Relaxed point defects in AlGe2Se (P-3m1)

Each is one defect in a periodic cell, named by the atoms that it adds and removes. Nearby atoms may have rearranged, and its site needn't be the most stable one. Unless it was free, the lattice is the bulk crystal's, which may come from another functional.

One Se vacancy (Al18Ge36Se17), relaxed in r2SCAN+rVV10:
71
Lattice="-11.6999 0 0 5.85 -10.1324 0 -17.5499 10.1324 14.4866" pbc="T T T"
Ge -7.803 -6.753 1.249
Ge -3.897 -6.753 1.249
Ge 0 -6.756 1.235
Ge -9.749 -3.377 1.235
Ge -5.85 -3.39 1.2
Ge -1.951 -3.377 1.235
Ge -11.7 -0.003 1.249
Ge -7.811 0.006 1.2
Ge -3.889 0.006 1.2
Ge -5.85 -1.126 2.041
Ge -5.85 -7.881 2.102
Ge -1.948 -7.886 2.099
Ge 1.948 -7.886 2.099
Ge -7.796 -4.499 2.099
Ge -3.904 -4.499 2.099
Ge 0 -4.503 2.097
Ge -9.744 -1.125 2.099
Ge -1.956 -1.125 2.099
Al -11.7 -4.503 4.542
Al -7.796 -4.502 4.548
Al -3.904 -4.502 4.548
Al -13.653 -1.123 4.548
Al -9.747 -1.123 4.548
Al -5.85 -1.126 4.505
Al -15.599 2.247 4.548
Al -7.801 2.247 4.548
Al -11.7 2.252 4.545
Se -9.749 -5.63 5.59
Se -5.85 -5.636 5.608
Se -1.951 -5.63 5.59
Se -11.7 -2.25 5.59
Se -7.79 -2.246 5.588
Se -3.91 -2.246 5.588
Se -13.644 1.129 5.608
Se -9.756 1.129 5.608
Se -5.85 1.114 5.588
Se -17.55 -1.126 8.913
Se -13.621 -1.074 8.936
Se -9.778 -1.074 8.936
Se -19.559 2.251 8.936
Se -15.541 2.251 8.936
Se -21.48 5.579 8.936
Se -17.55 5.629 8.93
Se -13.62 5.579 8.936
Al -15.594 -2.255 9.949
Al -7.806 -2.255 9.949
Al -17.55 1.132 9.949
Al -11.7 -2.241 9.967
Al -13.468 1.231 9.955
Al -9.932 1.231 9.955
Al -11.7 4.293 9.955
Al -19.509 4.498 9.967
Al -15.591 4.498 9.967
Ge -21.478 1.142 12.416
Ge -17.55 1.141 12.397
Ge -13.621 1.142 12.416
Ge -23.4 4.47 12.416
Ge -19.501 4.503 12.417
Ge -15.599 4.503 12.417
Ge -25.363 7.873 12.397
Ge -21.437 7.873 12.397
Ge -17.55 7.882 12.417
Ge -19.506 0.004 13.232
Ge -15.593 0.004 13.232
Ge -23.4 6.748 13.232
Ge -11.7 -0.008 13.304
Ge -21.443 3.381 13.304
Ge -17.55 3.382 13.285
Ge -13.657 3.381 13.304
Ge -19.496 6.753 13.285
Ge -15.604 6.753 13.285
